Relaxed structures from a DFT study of interstitial S inside the layer in free-standing monolayer TiS3

They can include metastable forms and reference structures, such as a clean host or a free molecule. Learned potentials proposed many of the starting structures, and made any amorphous part.

A slab (S145Ti48, charge +1, net moment 1 μB), relaxed in HSE06:
193
Lattice="20.373 0 0 0 20.0266 0 0 0 22" pbc="T T F"
S 6.769 1.492 7.915
S 10.187 1.5 7.884
S 13.604 1.492 7.913
S 6.775 3.517 7.911
S 10.187 3.525 7.889
S 13.598 3.517 7.91
S 16.983 3.519 7.949
S 0 6.486 7.936
S 3.397 6.491 7.921
S 6.793 6.494 7.913
S 10.187 6.498 7.909
S 13.581 6.494 7.913
S 16.976 6.491 7.921
S 0 8.509 7.914
S 3.399 8.515 7.915
S 6.791 8.518 7.912
S 10.187 8.522 7.91
S 13.582 8.518 7.912
S 16.975 8.514 7.915
S 0 11.468 7.913
S 3.406 11.476 7.914
S 6.796 11.492 7.915
S 10.186 11.49 7.919
S 13.576 11.491 7.915
S 16.967 11.475 7.914
S 0 13.491 7.921
S 3.4 13.499 7.918
S 6.793 13.515 7.922
S 10.186 13.514 7.916
S 13.58 13.515 7.921
S 16.973 13.499 7.918
S 3.412 16.473 7.943
S 6.775 16.494 7.925
S 10.185 16.483 7.904
S 13.596 16.493 7.924
S 16.96 16.473 7.94
S 6.776 18.518 7.938
S 10.185 18.508 7.892
S 13.595 18.517 7.935
S 16.964 18.499 7.947
S 0.001 1.494 8.03
S 3.37 1.495 7.964
S 17.004 1.495 7.963
S 0.001 3.515 7.962
S 3.392 3.52 7.95
S -0.001 16.463 7.991
S 0.001 18.487 8.019
S 3.407 18.499 7.95
Ti 5.109 2.507 9.426
Ti 8.494 2.51 9.376
Ti 11.879 2.51 9.375
Ti 15.265 2.507 9.424
Ti 18.64 2.537 9.45
Ti 1.707 7.512 9.405
Ti 5.102 7.507 9.401
Ti 8.492 7.508 9.396
Ti 11.882 7.508 9.396
Ti 15.272 7.506 9.401
Ti 18.667 7.512 9.405
Ti 1.708 12.472 9.398
Ti 5.103 12.493 9.405
Ti 8.492 12.502 9.404
Ti 11.88 12.502 9.404
Ti 15.269 12.492 9.404
Ti 18.665 12.472 9.398
Ti 1.765 17.449 9.422
Ti 5.116 17.498 9.447
Ti 8.498 17.5 9.391
Ti 11.874 17.5 9.39
Ti 15.256 17.497 9.443
Ti 18.607 17.451 9.42
Ti 1.735 2.538 9.45
S 5.111 0.001 10.328
S 15.261 0.001 10.323
S 1.708 5.032 10.334
S 5.095 5.007 10.309
S 8.489 5.008 10.285
S 11.884 5.008 10.285
S 15.279 5.007 10.309
S 18.666 5.032 10.335
S 1.704 9.991 10.302
S 5.1 10.001 10.301
S 8.491 10.006 10.299
S 11.882 10.005 10.299
S 15.273 10 10.301
S 18.669 9.991 10.302
S 1.716 14.946 10.323
S 18.657 14.946 10.322
S 5.097 15.004 10.318
S 8.489 15.007 10.298
S 11.883 15.007 10.297
S 15.276 15.003 10.317
S 1.786 19.96 10.331
S 8.512 20.024 10.252
S 11.863 20.024 10.251
S 18.589 19.96 10.331
S 10.187 2.511 11.133
S 10.187 17.511 11.147
S 3.409 2.509 11.207
S 6.809 2.512 11.155
S 13.565 2.511 11.154
S 16.964 2.508 11.205
S 0.001 2.738 11.24
S 0 7.522 11.165
S 3.406 7.508 11.164
S 6.797 7.505 11.159
S 10.187 7.505 11.155
S 13.577 7.504 11.159
S 16.968 7.508 11.164
S 0 12.453 11.156
S 3.405 12.485 11.162
S 6.795 12.504 11.164
S 10.186 12.508 11.163
S 13.577 12.503 11.164
S 16.968 12.484 11.162
S 20.369 17.171 11.202
S 3.379 17.496 11.224
S 6.807 17.508 11.168
S 13.565 17.508 11.166
S 16.991 17.495 11.22
Ti 0.004 0.493 11.679
Ti 6.852 0.025 12.02
Ti 10.187 0.017 12.017
Ti 13.522 0.024 12.02
Ti 10.187 5.007 12.043
Ti 3.412 5.029 12.086
Ti 6.804 5.011 12.055
Ti 13.57 5.01 12.055
Ti 16.962 5.028 12.085
Ti 0.001 5.113 12.125
Ti 0 9.99 12.064
Ti 3.404 9.996 12.062
Ti 6.797 10.003 12.06
Ti 10.186 10.005 12.058
Ti 13.576 10.003 12.06
Ti 16.969 9.995 12.062
Ti 0 14.837 12.114
Ti 3.409 14.962 12.088
Ti 6.802 15.006 12.067
Ti 10.186 15.013 12.056
Ti 13.57 15.005 12.065
Ti 16.963 14.961 12.087
Ti 3.487 0.012 12.188
Ti 16.885 0.008 12.176
S 0.008 18.407 12.807
S 1.679 0.978 13.544
S 8.516 1.019 13.53
S 11.86 1.019 13.53
S 18.681 0.972 13.545
S 5.108 3.995 13.543
S 8.496 3.994 13.534
S 11.878 3.994 13.534
S 15.266 3.995 13.543
S 8.499 6.018 13.536
S 11.875 6.017 13.536
S 5.101 8.987 13.544
S 8.492 8.992 13.545
S 11.881 8.992 13.545
S 15.272 8.986 13.544
S 1.697 11.01 13.537
S 5.094 11.01 13.548
S 8.49 11.016 13.546
S 11.883 11.016 13.546
S 15.279 11.009 13.548
S 18.677 11.008 13.539
S 8.501 13.999 13.544
S 11.871 13.998 13.543
S 5.325 19.017 13.545
S 8.546 19.024 13.501
S 11.83 19.023 13.501
S 15.055 19.014 13.541
S 5.181 1.003 13.614
S 15.197 1.001 13.61
S 1.707 4.057 13.604
S 18.668 4.053 13.599
S 5.117 6.019 13.565
S 15.256 6.019 13.564
S 1.726 6.082 13.572
S 18.648 6.077 13.577
S 1.703 8.989 13.555
S 18.67 8.987 13.552
S 1.744 13.914 13.597
S 18.628 13.913 13.596
S 5.128 13.98 13.563
S 15.244 13.979 13.561
S 1.682 15.938 13.565
S 18.688 15.936 13.565
S 5.084 16.005 13.561
S 8.488 16.023 13.552
S 11.884 16.023 13.551
S 15.288 16.003 13.56
S 2.362 19.196 14.116
S 18.034 19.17 14.089

A slab (S145Ti48, charge +1, net moment 1 μB), relaxed in HSE06:
193
Lattice="20.373 0 0 0 20.0266 0 0 0 22" pbc="T T F"
S 3.38 1.499 7.92
S 6.789 1.496 7.901
S 10.195 1.497 7.9
S 13.603 1.483 7.949
S 3.397 3.525 7.916
S 6.788 3.52 7.899
S 10.192 3.522 7.905
S 13.592 3.508 7.938
S 20.349 3.505 7.895
S 0 6.492 7.937
S 3.405 6.506 7.908
S 6.802 6.498 7.915
S 10.195 6.5 7.919
S 13.585 6.496 7.928
S 16.974 6.503 7.921
S -0.002 8.515 7.904
S 3.41 8.53 7.915
S 6.803 8.522 7.915
S 10.194 8.523 7.924
S 13.58 8.52 7.928
S 16.966 8.527 7.925
S 3.403 11.493 7.932
S 6.803 11.489 7.932
S 10.202 11.493 7.937
S 13.596 11.5 7.947
S 6.803 13.512 7.936
S 10.2 13.517 7.94
S 6.783 16.481 7.933
S 10.201 16.485 7.927
S 6.785 18.506 7.925
S 10.197 18.509 7.922
S 16.994 1.489 7.988
S 20.355 1.486 8.037
S 16.959 3.514 7.967
S 0.002 11.491 7.951
S 16.984 11.504 7.951
S 0.005 13.514 7.968
S 3.404 13.516 7.955
S 13.593 13.524 7.955
S 16.985 13.527 7.972
S 3.37 16.499 7.978
S 13.623 16.496 7.974
S 17.007 16.503 8.047
S 3.383 18.525 7.998
S 13.614 18.521 7.983
S 20.365 16.501 8.129
S 16.993 18.527 8.061
S 20.36 18.525 8.129
Ti 5.108 2.513 9.394
Ti 8.496 2.512 9.381
Ti 11.879 2.506 9.402
Ti 1.719 2.554 9.405
Ti 1.71 7.519 9.394
Ti 5.107 7.509 9.398
Ti 8.499 7.508 9.404
Ti 11.886 7.507 9.412
Ti 15.274 7.509 9.415
Ti 18.666 7.517 9.403
Ti 1.713 12.481 9.433
Ti 5.112 12.491 9.42
Ti 8.503 12.499 9.42
Ti 11.892 12.504 9.43
Ti 15.28 12.504 9.444
Ti 18.675 12.487 9.446
Ti 5.12 17.494 9.434
Ti 8.499 17.499 9.405
Ti 11.882 17.502 9.424
Ti 15.266 2.504 9.458
Ti 18.644 2.554 9.46
Ti 1.763 17.508 9.512
Ti 15.264 17.506 9.51
Ti 18.619 17.509 9.562
S 5.102 5.004 10.294
S 8.493 5.007 10.291
S 11.884 5.006 10.303
S 15.273 5.008 10.322
S 18.655 5.044 10.316
S 1.719 5.053 10.298
S 1.709 9.996 10.313
S 5.107 9.997 10.31
S 8.499 10.005 10.312
S 11.89 10.006 10.319
S 15.279 10.005 10.322
S 18.674 9.997 10.318
S 5.104 14.991 10.333
S 8.499 15.005 10.314
S 11.894 15.007 10.329
S 5.12 20.023 10.285
S 8.482 20.021 10.268
S 11.84 20.021 10.285
S 15.248 0 10.381
S 1.719 14.948 10.39
S 15.29 15.006 10.374
S 18.683 14.979 10.418
S 1.705 19.996 10.413
S 18.601 19.978 10.464
S 6.8 2.507 11.144
S 3.405 2.51 11.163
S 10.175 2.506 11.151
S 13.555 2.511 11.184
S 16.965 2.519 11.233
S 0.025 2.757 11.155
S 0.005 7.519 11.156
S 3.409 7.505 11.158
S 6.8 7.503 11.16
S 10.189 7.504 11.168
S 13.58 7.505 11.175
S 16.973 7.509 11.171
S 0.01 12.444 11.2
S 3.42 12.475 11.187
S 6.806 12.499 11.18
S 10.193 12.506 11.184
S 13.583 12.504 11.197
S 16.977 12.488 11.205
S 3.442 17.493 11.233
S 6.804 17.508 11.177
S 10.181 17.51 11.171
S 13.557 17.508 11.217
S 16.97 17.501 11.314
S 0.079 17.162 11.373
Ti 3.483 0.019 12.039
Ti 6.829 0.003 12.033
Ti 10.162 0.006 12.04
Ti 20.278 0.57 12.001
Ti 13.498 0.026 12.061
Ti 3.41 5.025 12.059
Ti 6.8 5.006 12.051
Ti 10.185 5.005 12.057
Ti 13.572 5.009 12.074
Ti 16.966 5.024 12.088
Ti 0 5.094 12.081
Ti 0.005 9.969 12.077
Ti 3.411 9.977 12.072
Ti 6.804 9.995 12.071
Ti 10.193 10.001 12.075
Ti 13.582 9.998 12.082
Ti 16.975 9.985 12.082
Ti 3.438 14.926 12.116
Ti 6.818 14.995 12.078
Ti 10.194 15.009 12.078
Ti 13.573 15.001 12.109
Ti 16.862 0.011 12.247
Ti 0.017 14.802 12.199
Ti 16.965 14.955 12.158
S 0.083 18.371 13.058
S 8.497 1.014 13.535
S 5.183 1.053 13.503
S 1.692 3.985 13.493
S 8.485 3.989 13.538
S 18.686 4.02 13.548
S 5.117 6.032 13.527
S 8.491 6.013 13.542
S 1.71 8.926 13.522
S 5.099 11.005 13.547
S 8.459 19.017 13.533
S 11.766 19.025 13.543
S 11.831 1.02 13.557
S 5.087 4.01 13.557
S 11.875 3.994 13.553
S 15.274 3.994 13.554
S 1.734 6.004 13.614
S 11.871 6.018 13.551
S 15.264 6.017 13.576
S 18.667 6.044 13.583
S 5.108 8.982 13.568
S 8.497 8.984 13.557
S 11.885 8.987 13.564
S 15.277 8.975 13.563
S 18.678 8.953 13.554
S 1.705 10.945 13.589
S 8.492 11.008 13.562
S 11.887 11.01 13.566
S 15.288 10.999 13.571
S 18.686 10.973 13.571
S 1.787 13.824 13.624
S 5.157 13.975 13.603
S 8.509 13.993 13.562
S 11.867 13.994 13.577
S 15.239 13.968 13.615
S 5.113 15.999 13.566
S 8.497 16.017 13.567
S 11.883 16.019 13.584
S 15.283 15.992 13.622
S 14.982 19.022 13.599
S 5.131 19.061 13.585
S 1.871 0.888 13.742
S 15.167 1.005 13.671
S 18.636 13.87 13.654
S 1.724 15.84 13.667
S 18.69 15.894 13.667
S 18.635 0.965 13.789
S 2.077 18.893 13.77
S 17.947 19.096 14.105

A slab (S145Ti48), relaxed in HSE06:
193
Lattice="20.373 0 0 0 20.0266 0 0 0 22" pbc="T T F"
S 6.765 1.485 7.834
S 10.187 1.498 7.792
S 13.61 1.485 7.834
S 6.772 3.511 7.825
S 10.187 3.524 7.801
S 13.602 3.511 7.826
S 3.397 6.482 7.84
S 6.792 6.487 7.833
S 10.187 6.494 7.826
S 13.582 6.487 7.833
S 16.977 6.482 7.841
S 0 8.495 7.833
S 3.396 8.507 7.835
S 6.79 8.512 7.83
S 10.187 8.518 7.828
S 13.585 8.512 7.83
S 16.978 8.506 7.836
S 0 11.461 7.818
S 3.41 11.468 7.823
S 6.799 11.487 7.828
S 10.186 11.485 7.835
S 13.574 11.487 7.828
S 16.963 11.468 7.823
S 0 13.486 7.829
S 3.402 13.493 7.826
S 6.793 13.512 7.836
S 10.187 13.51 7.831
S 13.58 13.512 7.836
S 16.971 13.493 7.826
S 3.423 16.473 7.844
S 6.776 16.493 7.836
S 10.186 16.476 7.815
S 13.595 16.493 7.836
S 16.95 16.473 7.844
S 10.186 18.502 7.801
S 3.37 1.491 7.883
S 17.004 1.49 7.885
S 0 3.495 7.88
S 3.392 3.516 7.873
S 16.982 3.515 7.874
S 0 6.471 7.859
S -0.001 16.467 7.88
S 0 18.492 7.916
S 3.419 18.501 7.859
S 6.775 18.518 7.856
S 13.596 18.518 7.855
S 16.953 18.501 7.859
S 0 1.474 7.964
Ti 5.101 2.5 9.35
Ti 8.492 2.505 9.288
Ti 11.882 2.505 9.288
Ti 1.704 7.5 9.329
Ti 5.098 7.499 9.322
Ti 8.491 7.503 9.315
Ti 11.883 7.503 9.315
Ti 15.276 7.499 9.322
Ti 18.67 7.5 9.329
Ti 1.708 12.469 9.306
Ti 5.101 12.489 9.318
Ti 8.491 12.499 9.32
Ti 11.882 12.499 9.32
Ti 15.272 12.489 9.318
Ti 18.665 12.469 9.306
Ti 1.764 17.451 9.321
Ti 8.496 17.497 9.302
Ti 11.876 17.497 9.302
Ti 18.607 17.451 9.322
Ti 1.733 2.521 9.378
Ti 15.273 2.499 9.351
Ti 18.642 2.521 9.379
Ti 5.109 17.497 9.365
Ti 15.263 17.497 9.364
S 5.094 5.005 10.228
S 8.489 5.008 10.2
S 11.885 5.007 10.2
S 15.281 5.004 10.229
S 1.702 9.985 10.214
S 5.1 9.996 10.215
S 8.49 10.001 10.215
S 11.883 10.001 10.215
S 15.274 9.996 10.215
S 18.671 9.985 10.214
S 1.72 14.934 10.213
S 18.653 14.934 10.213
S 5.098 14.997 10.227
S 8.489 14.999 10.211
S 11.883 14.999 10.211
S 15.275 14.997 10.227
S 1.821 19.966 10.243
S 8.516 20.019 10.158
S 11.856 20.019 10.158
S 18.554 19.963 10.246
S 1.705 5.024 10.256
S 18.669 5.023 10.256
S 5.11 20.02 10.259
S 15.263 20.019 10.259
S 10.187 2.511 11.041
S 3.413 2.51 11.132
S 6.814 2.512 11.065
S 13.56 2.511 11.066
S 16.961 2.509 11.133
S 0 7.514 11.086
S 3.405 7.505 11.083
S 6.796 7.502 11.076
S 10.187 7.503 11.071
S 13.578 7.501 11.076
S 16.969 7.504 11.083
S 0 12.452 11.061
S 3.403 12.48 11.071
S 6.794 12.498 11.077
S 10.187 12.502 11.077
S 13.579 12.498 11.077
S 16.97 12.48 11.071
S -0.001 17.184 11.055
S 3.372 17.485 11.139
S 6.809 17.499 11.078
S 10.186 17.503 11.055
S 13.563 17.499 11.078
S 16.999 17.484 11.138
S 0.001 2.71 11.16
Ti 0.002 0.425 11.609
Ti 6.85 0.015 11.923
Ti 10.186 0.012 11.92
Ti 13.523 0.015 11.924
Ti 3.406 5.013 12.006
Ti 6.801 5.003 11.97
Ti 10.187 5.001 11.955
Ti 13.573 5.003 11.97
Ti 16.968 5.012 12.006
Ti 0.001 5.084 12.046
Ti 0 9.989 11.975
Ti 3.401 9.995 11.973
Ti 6.795 10 11.973
Ti 10.187 10.002 11.972
Ti 13.579 10 11.973
Ti 16.973 9.994 11.973
Ti 0 14.858 11.997
Ti 3.398 14.974 11.991
Ti 6.795 15.005 11.976
Ti 10.186 15.011 11.967
Ti 13.577 15.005 11.976
Ti 16.974 14.974 11.991
Ti 3.478 20.024 12.174
Ti 16.894 20.021 12.173
S 0.012 18.41 12.662
S 1.66 0.968 13.442
S 8.526 1.012 13.435
S 11.847 1.012 13.436
S 18.713 0.961 13.444
S 8.497 3.986 13.448
S 11.877 3.986 13.448
S 1.697 11.014 13.447
S 18.677 11.014 13.448
S 1.671 15.969 13.45
S 18.701 15.969 13.45
S 8.553 19.017 13.405
S 11.819 19.017 13.405
S 5.235 1.001 13.533
S 15.139 0.999 13.534
S 1.712 4.038 13.532
S 5.111 3.987 13.461
S 15.263 3.986 13.462
S 18.663 4.036 13.531
S 5.117 6.011 13.481
S 8.5 6.011 13.451
S 11.874 6.011 13.451
S 15.258 6.011 13.482
S 1.723 6.068 13.486
S 18.652 6.066 13.488
S 1.702 8.991 13.47
S 5.099 8.985 13.458
S 8.491 8.989 13.459
S 11.882 8.988 13.459
S 15.274 8.984 13.458
S 18.671 8.991 13.47
S 5.093 11.009 13.461
S 8.49 11.013 13.46
S 11.884 11.013 13.46
S 15.28 11.009 13.461
S 1.736 13.94 13.496
S 18.637 13.94 13.496
S 5.12 13.984 13.468
S 8.499 13.996 13.454
S 11.874 13.996 13.454
S 15.253 13.983 13.468
S 5.078 16.009 13.468
S 8.487 16.021 13.463
S 11.886 16.021 13.463
S 15.294 16.009 13.468
S 5.359 19.015 13.484
S 15.012 19.013 13.483
S 2.505 19.325 14.208
S 17.871 19.31 14.198

A slab (S145Ti48, charge +2), relaxed in rev-vdW-DF2:
193
Lattice="20.3789 0 0 0 19.9702 0 0 0 22" pbc="T T F"
S 6.78 1.471 7.987
S 10.191 1.474 7.968
S 13.601 1.47 7.99
S 3.382 3.514 8.026
S 6.781 3.528 7.989
S 10.19 3.531 7.973
S 13.598 3.527 7.991
S 16.995 3.515 8.029
S 3.402 6.448 8.009
S 16.978 6.45 8.008
S 0 6.452 8.012
S 6.797 6.457 7.998
S 10.19 6.461 7.995
S 13.583 6.458 7.998
S 0 8.505 8.001
S 3.402 8.502 7.994
S 6.795 8.512 7.998
S 10.19 8.515 7.996
S 13.584 8.512 7.999
S 16.977 8.503 7.995
S 0 11.424 8.001
S 3.406 11.427 8.006
S 6.799 11.44 8.003
S 10.191 11.44 8.004
S 13.583 11.441 8.004
S 16.975 11.429 8.008
S 0.001 13.477 8.023
S 3.399 13.481 8.013
S 6.795 13.494 8.009
S 10.191 13.495 8.005
S 13.586 13.495 8.01
S 16.983 13.482 8.014
S 3.4 16.406 8.043
S 6.784 16.423 8.005
S 10.191 16.421 7.988
S 13.6 16.425 8.008
S 16.981 16.408 8.048
S 3.398 18.463 8.038
S 6.787 18.48 8.007
S 10.192 18.478 7.982
S 13.597 18.482 8.011
S 16.984 18.464 8.041
S -0.001 1.469 8.102
S 3.379 1.458 8.051
S 17 1.459 8.052
S -0.001 3.521 8.067
S 0.001 16.406 8.111
S 0.002 18.459 8.14
Ti 1.735 2.514 9.548
Ti 5.121 2.501 9.509
Ti 8.5 2.502 9.47
Ti 11.88 2.502 9.471
Ti 15.259 2.501 9.512
Ti 18.642 2.515 9.549
Ti 1.708 7.489 9.498
Ti 5.107 7.482 9.498
Ti 8.496 7.487 9.494
Ti 11.884 7.487 9.495
Ti 15.273 7.483 9.499
Ti 18.671 7.489 9.498
Ti 1.708 12.434 9.505
Ti 18.673 12.435 9.506
Ti 5.108 12.456 9.506
Ti 8.497 12.465 9.503
Ti 11.885 12.466 9.504
Ti 15.274 12.458 9.508
Ti 5.13 17.444 9.527
Ti 15.253 17.446 9.533
Ti 8.504 17.452 9.486
Ti 11.878 17.452 9.487
Ti 1.769 17.409 9.551
Ti 18.614 17.41 9.553
S 15.256 -0.002 10.403
S 1.713 5.016 10.433
S 5.098 4.987 10.405
S 8.493 4.989 10.384
S 11.887 4.989 10.384
S 15.281 4.988 10.406
S 18.666 5.016 10.433
S 1.707 9.96 10.4
S 5.103 9.968 10.401
S 8.494 9.976 10.4
S 11.887 9.977 10.4
S 15.278 9.97 10.402
S 18.674 9.96 10.401
S 5.101 14.958 10.42
S 8.494 14.967 10.398
S 11.888 14.968 10.399
S 15.282 14.96 10.423
S 5.125 19.967 10.396
S 8.506 19.967 10.353
S 11.868 19.967 10.354
S 1.713 14.909 10.452
S 18.669 14.911 10.454
S 1.753 19.904 10.452
S 18.626 19.902 10.451
S 3.411 2.498 11.316
S 6.808 2.497 11.273
S 10.189 2.496 11.258
S 13.57 2.497 11.275
S 16.968 2.498 11.32
S 0 7.497 11.282
S 3.405 7.48 11.282
S 6.799 7.48 11.281
S 10.189 7.481 11.278
S 13.58 7.48 11.281
S 16.973 7.481 11.283
S 0.001 12.405 11.288
S 3.407 12.447 11.289
S 16.973 12.449 11.291
S 6.799 12.468 11.289
S 10.19 12.473 11.287
S 13.581 12.469 11.29
S 3.403 17.445 11.338
S 16.982 17.448 11.344
S 6.805 17.46 11.29
S 10.19 17.463 11.272
S 13.576 17.461 11.292
S -0.001 2.758 11.368
S 0.006 17.097 11.389
Ti 20.374 0.55 11.832
Ti 6.856 0.009 12.148
Ti 10.188 0.005 12.144
Ti 13.521 0.012 12.147
Ti 3.511 0.021 12.218
Ti 16.87 0.021 12.233
Ti 3.419 5.013 12.205
Ti 6.809 4.992 12.177
Ti 10.19 4.988 12.167
Ti 13.57 4.993 12.178
Ti 16.959 5.014 12.206
Ti -0.001 5.108 12.246
Ti 0.001 9.95 12.183
Ti 3.408 9.96 12.184
Ti 6.801 9.971 12.185
Ti 10.19 9.975 12.184
Ti 13.579 9.972 12.185
Ti 16.972 9.961 12.185
Ti 3.425 14.905 12.219
Ti 16.957 14.908 12.222
Ti 6.812 14.959 12.191
Ti 10.191 14.969 12.182
Ti 13.569 14.961 12.193
Ti 0.001 14.763 12.276
S 0.003 18.348 13.072
S 1.74 0.952 13.741
S 5.167 1.042 13.693
S 8.511 1.028 13.663
S 11.867 1.029 13.664
S 15.215 1.035 13.71
S 18.661 0.958 13.738
S 1.702 3.999 13.701
S 5.107 3.975 13.694
S 8.498 3.959 13.672
S 11.881 3.96 13.672
S 15.271 3.971 13.689
S 18.675 4.005 13.71
S 5.125 6.029 13.683
S 8.502 6.014 13.672
S 11.877 6.015 13.672
S 15.256 6.025 13.691
S 1.734 6.052 13.742
S 18.647 6.058 13.735
S 1.703 8.918 13.668
S 5.103 8.946 13.691
S 8.496 8.946 13.682
S 11.885 8.946 13.683
S 15.277 8.943 13.687
S 18.677 8.923 13.675
S 1.697 10.968 13.689
S 5.095 11 13.674
S 8.492 11 13.684
S 11.888 11.001 13.684
S 15.286 10.997 13.68
S 18.684 10.972 13.684
S 5.143 13.926 13.717
S 8.509 13.939 13.683
S 11.873 13.939 13.684
S 15.24 13.924 13.714
S 1.697 15.869 13.736
S 18.683 15.874 13.735
S 5.095 15.981 13.691
S 8.494 15.995 13.69
S 11.886 15.995 13.691
S 15.286 15.979 13.699
S 8.534 18.944 13.651
S 11.836 18.944 13.65
S 5.269 18.962 13.704
S 15.091 18.956 13.697
S 1.763 13.819 13.752
S 18.622 13.824 13.754
S 2.228 18.948 13.996
S 18.124 18.971 14.032

A slab (S145Ti48, charge +1, net moment 1 μB), relaxed in rev-vdW-DF2:
193
Lattice="20.3789 0 0 0 19.9702 0 0 0 22" pbc="T T F"
S 3.376 1.464 7.942
S 6.773 1.467 7.889
S 10.19 1.474 7.861
S 13.606 1.467 7.889
S 17.003 1.464 7.942
S 3.391 3.521 7.93
S 6.779 3.524 7.889
S 10.19 3.531 7.867
S 13.6 3.524 7.889
S 16.989 3.521 7.93
S 0 6.441 7.917
S 3.4 6.447 7.904
S 16.98 6.447 7.904
S 6.796 6.455 7.896
S 10.19 6.459 7.893
S 13.584 6.455 7.896
S 0 8.495 7.898
S 3.399 8.502 7.897
S 6.792 8.51 7.896
S 10.19 8.514 7.892
S 13.587 8.51 7.895
S 16.98 8.502 7.897
S 0 11.414 7.883
S 3.412 11.42 7.892
S 6.801 11.44 7.895
S 10.19 11.438 7.901
S 13.578 11.44 7.895
S 16.968 11.42 7.892
S 0 13.468 7.901
S 3.4 13.475 7.894
S 6.795 13.495 7.903
S 10.189 13.494 7.897
S 13.584 13.495 7.902
S 16.979 13.475 7.894
S 0 16.401 7.946
S 3.426 16.405 7.91
S 6.786 16.428 7.899
S 10.189 16.418 7.884
S 13.592 16.428 7.899
S 16.953 16.405 7.909
S 3.421 18.464 7.908
S 6.786 18.485 7.912
S 10.189 18.475 7.871
S 13.592 18.485 7.911
S 16.958 18.464 7.908
S 0 1.459 8.011
S 0 3.511 7.951
S 0 18.456 7.979
Ti 1.736 2.511 9.448
Ti 5.112 2.495 9.415
Ti 8.497 2.499 9.367
Ti 11.882 2.499 9.366
Ti 15.267 2.495 9.415
Ti 18.643 2.511 9.447
Ti 1.706 7.483 9.401
Ti 5.102 7.48 9.398
Ti 8.494 7.485 9.392
Ti 11.885 7.485 9.392
Ti 15.277 7.48 9.398
Ti 18.673 7.483 9.401
Ti 1.709 12.432 9.387
Ti 18.671 12.431 9.387
Ti 5.105 12.457 9.398
Ti 8.495 12.467 9.4
Ti 11.884 12.467 9.399
Ti 15.274 12.457 9.397
Ti 1.77 17.405 9.392
Ti 5.121 17.449 9.429
Ti 15.257 17.449 9.428
Ti 18.608 17.405 9.392
Ti 8.502 17.452 9.382
Ti 11.877 17.452 9.382
S 8.516 19.965 10.244
S 11.864 19.965 10.244
S 1.711 5.012 10.333
S 5.095 4.988 10.305
S 8.492 4.99 10.279
S 11.888 4.99 10.279
S 15.284 4.988 10.304
S 18.669 5.012 10.333
S 1.705 9.958 10.293
S 5.101 9.97 10.295
S 8.493 9.976 10.295
S 11.886 9.976 10.295
S 15.278 9.97 10.295
S 18.674 9.958 10.293
S 1.721 14.899 10.304
S 18.658 14.899 10.304
S 5.1 14.96 10.307
S 8.493 14.965 10.293
S 11.886 14.965 10.293
S 15.279 14.96 10.307
S 1.804 19.897 10.309
S 18.575 19.896 10.309
S 5.121 19.965 10.314
S 15.258 19.965 10.312
S 10.19 2.5 11.148
S 3.411 2.491 11.221
S 6.81 2.5 11.168
S 13.57 2.5 11.167
S 16.968 2.491 11.221
S 0 7.496 11.181
S 3.406 7.481 11.181
S 6.798 7.48 11.177
S 10.19 7.482 11.173
S 13.581 7.48 11.176
S 16.973 7.481 11.181
S 0 12.411 11.164
S 3.405 12.449 11.174
S 16.974 12.449 11.174
S 6.796 12.468 11.18
S 10.19 12.472 11.18
S 13.583 12.468 11.18
S -0.001 17.109 11.171
S 3.375 17.45 11.228
S 17.003 17.449 11.227
S 6.803 17.457 11.181
S 10.189 17.46 11.164
S 13.575 17.457 11.18
S 0 2.734 11.258
Ti 0.001 0.481 11.659
Ti 6.852 0.014 12.03
Ti 10.19 0.011 12.03
Ti 13.527 0.014 12.029
Ti 3.413 5.004 12.104
Ti 6.806 4.99 12.071
Ti 10.19 4.987 12.059
Ti 13.573 4.989 12.071
Ti 16.966 5.004 12.104
Ti 0 5.088 12.145
Ti 0 9.958 12.076
Ti 3.404 9.966 12.076
Ti 6.798 9.973 12.077
Ti 10.19 9.976 12.076
Ti 13.581 9.973 12.077
Ti 16.975 9.966 12.076
Ti 0 14.792 12.116
Ti 3.409 14.924 12.096
Ti 16.97 14.924 12.095
Ti 6.802 14.965 12.081
Ti 10.189 14.971 12.074
Ti 13.576 14.965 12.081
Ti 3.484 0 12.185
Ti 16.894 -0.001 12.182
S 0.001 18.353 12.803
S 8.548 18.945 13.531
S 11.831 18.945 13.53
S 1.673 0.983 13.559
S 5.181 1.016 13.623
S 8.515 1.028 13.556
S 11.864 1.027 13.556
S 15.198 1.016 13.622
S 18.701 0.982 13.56
S 1.711 4.012 13.638
S 5.114 3.959 13.577
S 8.5 3.958 13.565
S 11.88 3.958 13.565
S 15.266 3.959 13.576
S 18.668 4.012 13.637
S 5.119 6.015 13.593
S 8.501 6.014 13.565
S 11.878 6.013 13.565
S 15.26 6.015 13.593
S 1.727 6.069 13.607
S 18.652 6.069 13.607
S 1.702 8.943 13.581
S 5.102 8.942 13.574
S 8.494 8.947 13.575
S 11.885 8.947 13.575
S 15.278 8.942 13.574
S 18.677 8.942 13.581
S 1.696 10.995 13.566
S 5.094 10.997 13.577
S 8.492 11.002 13.576
S 11.887 11.002 13.576
S 15.285 10.997 13.577
S 18.683 10.994 13.566
S 1.745 13.866 13.621
S 5.126 13.927 13.588
S 8.502 13.94 13.572
S 11.877 13.94 13.572
S 15.253 13.926 13.587
S 18.634 13.866 13.621
S 1.678 15.922 13.578
S 18.7 15.922 13.577
S 5.081 15.983 13.585
S 8.489 15.997 13.583
S 11.89 15.997 13.583
S 15.298 15.983 13.585
S 5.324 18.941 13.584
S 15.056 18.94 13.583
S 2.354 19.115 14.139
S 18.029 19.111 14.134
